Relaxed point defects in OsAsSe (P21/c)

Each is one defect in a periodic cell, named by the atoms that it adds and removes. Nearby atoms may have rearranged, and its site needn't be the most stable one. Unless it was free, the lattice is the bulk crystal's, which may come from another functional.

One Se vacancy (As24Os24Se23), relaxed in r2SCAN:
71
Lattice="1.3676 0 11.5198 8.5228 -6.1102 -5.7195 17.0455 0 -11.4389" pbc="T T T"
Se 22.562 -5.373 -15.05
As 24.552 -5.263 -12.402
Se 21.386 -3.793 -12.179
Se 18.859 -2.322 -10.69
As 15.675 -0.854 -10.455
Os 24.054 -6.095 -10.212
Os 17.876 -6.02 -10.236
Os 14.963 -3.035 -9.783
Os 21.106 -3.038 -9.745
As 17.207 -3.896 -9.564
Se 14.037 -5.366 -9.325
Se 20.171 -5.376 -9.312
Se 17.665 -0.749 -7.798
As 14.504 -2.2 -7.576
As 20.636 -2.203 -7.542
Os 16.747 -3.075 -7.363
Os 13.787 -0.01 -6.906
As 16.029 -5.263 -6.692
As 22.156 -5.262 -6.667
Se 12.871 -3.793 -6.467
Se 19 -3.801 -6.423
Se 16.467 -2.314 -4.936
As 13.267 -0.879 -4.733
As 7.141 -0.831 -4.728
Os 9.401 -6.089 -4.515
Os 15.546 -6.095 -4.495
Os 21.684 -6.089 -4.465
Os 12.588 -3.077 -4.103
Os 6.462 -3.036 -4.057
Os 18.722 -3.032 -3.998
As 8.638 -3.977 -3.796
As 14.805 -3.905 -3.841
As 20.963 -3.91 -3.794
Se 11.661 -5.373 -3.595
Se 17.801 -5.37 -3.552
Se 9.149 -0.734 -2.107
Se 15.267 -0.741 -2.067
As 5.986 -2.2 -1.851
As 12.069 -2.212 -1.906
As 18.246 -2.196 -1.802
Os 8.237 -3.076 -1.649
Os 14.339 -3.07 -1.638
Os 20.494 -3.069 -1.599
Os 5.265 -0.024 -1.181
Os 11.391 -0.023 -1.158
Os 17.536 -0.01 -1.123
As 13.631 -5.25 -0.949
As 19.765 -5.243 -0.925
Se 10.484 -3.789 -0.696
Se 16.594 -3.786 -0.698
Se 7.949 -2.317 0.802
Se 14.072 -2.309 0.8
As 4.78 -0.855 1.024
As 10.921 -0.857 1.052
Os 13.159 -6.086 1.257
Os 10.205 -3.027 1.756
As 6.299 -3.915 1.903
As 12.446 -3.901 1.956
Se 9.273 -5.363 2.17
Se 6.76 -0.741 3.659
Se 12.896 -0.747 3.723
As 9.806 -2.209 4.019
Os 5.833 -3.076 4.101
Os 12.054 -3.098 4.149
Os 2.869 -0.017 4.569
Os 9.007 -0.004 4.603
As 11.261 -5.244 4.804
Se 8.097 -3.784 5.038
Se 5.558 -2.313 6.527
As 2.392 -0.847 6.77
Se 4.369 -0.741 9.408
